Relaxed structures: Pa-3 MgTe2(110) on Fm-3m Rb2SnCl6(110)

1 cell of MgTe2(110) on 1 of Rb2SnCl6(110), with [001] along [1-10]; the film is strained by +0.6% and +0.6% in the plane and −0.3% along its normal. The learned potential PET-MAD placed the film on the substrate, for up to three pairs of terminations. DFT then relaxed up to 6 Å on each side of the interface, with the rest of the substrate held and the rest of the film rigid, and the same atoms of each slab alone.

The interface (36 Cl, 18 Mg, 12 Rb, 6 Sn and 36 Te atoms), relaxed in r2SCAN+rVV10:
108
Lattice="7.087 0 0 0 10.0226 0 0 0 57.6" pbc="T T F"
Cl 1.761 5.017 6.64
Cl 5.324 5.009 6.647
Cl 3.537 2.56 8.344
Sn 3.54 5.011 8.27
Cl 3.547 7.46 8.348
Rb 7.086 2.684 8.485
Rb 0.001 7.34 8.492
Cl 5.377 0.004 10.132
Cl 1.848 5.013 10.082
Cl 5.234 5.009 10.082
Cl 1.707 10.02 10.13
Sn 0 0.001 11.889
Cl 0.003 2.447 11.901
Rb 3.545 2.523 11.878
Rb 3.543 7.499 11.879
Cl 7.081 7.579 11.9
Cl 1.728 0 13.611
Cl 5.359 0 13.611
Cl 1.816 5.011 13.7
Cl 5.271 5.011 13.7
Rb 0 2.506 15.427
Cl 3.543 2.568 15.427
Sn 3.543 5.011 15.427
Rb 0 7.517 15.427
Cl 3.543 7.455 15.427
Cl 1.728 0 17.243
Cl 5.359 0 17.243
Cl 1.816 5.011 17.155
Cl 5.271 5.011 17.155
Sn 0 0 18.971
Cl 0 2.443 18.971
Rb 3.543 2.506 18.971
Rb 3.543 7.517 18.971
Cl 0 7.579 18.971
Cl 1.728 0 20.698
Cl 5.359 0 20.698
Cl 1.816 5.011 20.787
Cl 5.271 5.011 20.787
Rb 0.022 2.487 22.443
Cl 3.604 7.499 22.429
Cl 3.532 2.615 22.501
Sn 3.552 5.077 22.506
Rb 7.085 7.579 22.522
Cl 1.826 5.165 24.232
Cl 5.269 5.065 24.258
Cl 1.794 9.645 24.466
Cl 5.393 9.718 24.839
Rb 3.623 2.338 25.718
Cl 0.309 2.58 25.656
Rb 3.501 7.355 26.144
Sn 0.197 0.187 26.421
Cl 6.372 7.176 27.736
Cl 5.441 1.584 28.218
Cl 2.495 9.694 28.426
Te 1.913 3.383 28.95
Te 2.488 6.324 29.773
Mg 6.988 7.61 29.927
Mg 6.446 2.613 30.078
Te 3.93 8.818 30.239
Te 3.635 2.872 31.069
Te 0.316 0.198 31.297
Mg 2.955 5.321 32.431
Te 5.751 6.461 32.384
Mg 2.969 0.377 32.463
Te 0.197 4.159 32.49
Te 5.748 0.267 33.52
Te 2.182 7.83 33.805
Te 2.176 1.684 34.932
Mg 6.523 2.812 34.933
Te 3.782 3.941 34.935
Mg 6.521 7.825 34.934
Te 3.776 7.826 36.059
Te 0.234 5.321 36.288
Mg 2.98 0.31 37.416
Te 5.721 1.437 37.416
Mg 2.98 5.319 37.416
Te 0.238 9.201 37.418
Te 5.725 5.319 38.545
Te 2.18 2.813 38.769
Mg 6.521 2.814 39.901
Te 2.176 6.696 39.9
Mg 6.523 7.824 39.9
Te 3.782 8.952 39.902
Te 3.776 2.814 41.026
Te 0.234 0.31 41.256
Mg 2.98 0.308 42.383
Te 0.238 4.19 42.386
Mg 2.98 5.321 42.384
Te 5.721 6.448 42.383
Te 5.725 0.307 43.512
Te 2.18 7.824 43.737
Te 2.176 1.684 44.867
Mg 6.523 2.812 44.868
Te 3.782 3.941 44.87
Mg 6.521 7.825 44.869
Te 3.754 7.81 46.016
Te 0.209 5.321 46.155
Te 5.708 1.388 47.205
Te 0.318 9.239 47.284
Mg 2.833 5.332 47.41
Mg 3.032 0.264 47.456
Te 5.642 5.197 48.408
Te 2.307 2.743 48.922
Mg 6.412 7.702 49.381
Mg 6.499 2.785 49.481
Te 2.044 6.739 49.864
Te 3.834 8.885 49.936
Te 4.139 2.866 51.019

The strained slab of Pa-3 MgTe2(110) alone (18 Mg and 36 Te atoms), relaxed in r2SCAN+rVV10:
54
Lattice="7.087 0 0 0 10.0226 0 0 0 35.84" pbc="T T F"
Te 2.007 2.818 6.778
Te 2.278 6.754 7.847
Te 4.043 8.921 7.922
Mg 6.721 2.841 8.293
Mg 6.772 7.933 8.411
Te 3.82 2.892 8.891
Te 0.455 0.417 9.402
Mg 3.071 5.376 10.345
Mg 3.272 0.293 10.391
Te 5.797 6.419 10.529
Te 0.395 4.236 10.597
Te 5.904 0.312 11.646
Te 2.353 7.839 11.804
Te 2.329 1.69 12.954
Mg 6.676 2.818 12.954
Te 3.935 3.946 12.956
Mg 6.674 7.831 12.955
Te 3.929 7.832 14.08
Te 0.387 5.327 14.31
Mg 3.133 0.316 15.438
Te 5.874 1.442 15.437
Mg 3.133 5.325 15.437
Te 0.391 9.207 15.44
Te 5.878 5.324 16.566
Te 2.333 2.819 16.791
Mg 6.674 2.82 17.923
Te 2.329 6.701 17.921
Mg 6.676 7.829 17.922
Te 3.935 8.958 17.924
Te 3.929 2.82 19.047
Te 0.387 0.316 19.277
Mg 3.133 0.314 20.404
Te 0.391 4.196 20.407
Mg 3.133 5.327 20.405
Te 5.874 6.454 20.405
Te 5.878 0.313 21.534
Te 2.333 7.83 21.758
Te 2.329 1.69 22.889
Mg 6.676 2.818 22.889
Te 3.935 3.946 22.891
Mg 6.674 7.831 22.89
Te 3.907 7.815 24.038
Te 0.362 5.327 24.176
Te 5.861 1.394 25.227
Te 0.471 9.245 25.305
Mg 2.986 5.338 25.431
Mg 3.185 0.27 25.478
Te 5.795 5.203 26.429
Te 2.46 2.749 26.944
Mg 6.565 7.707 27.402
Mg 6.652 2.791 27.502
Te 2.197 6.745 27.885
Te 3.987 8.891 27.958
Te 4.292 2.872 29.04
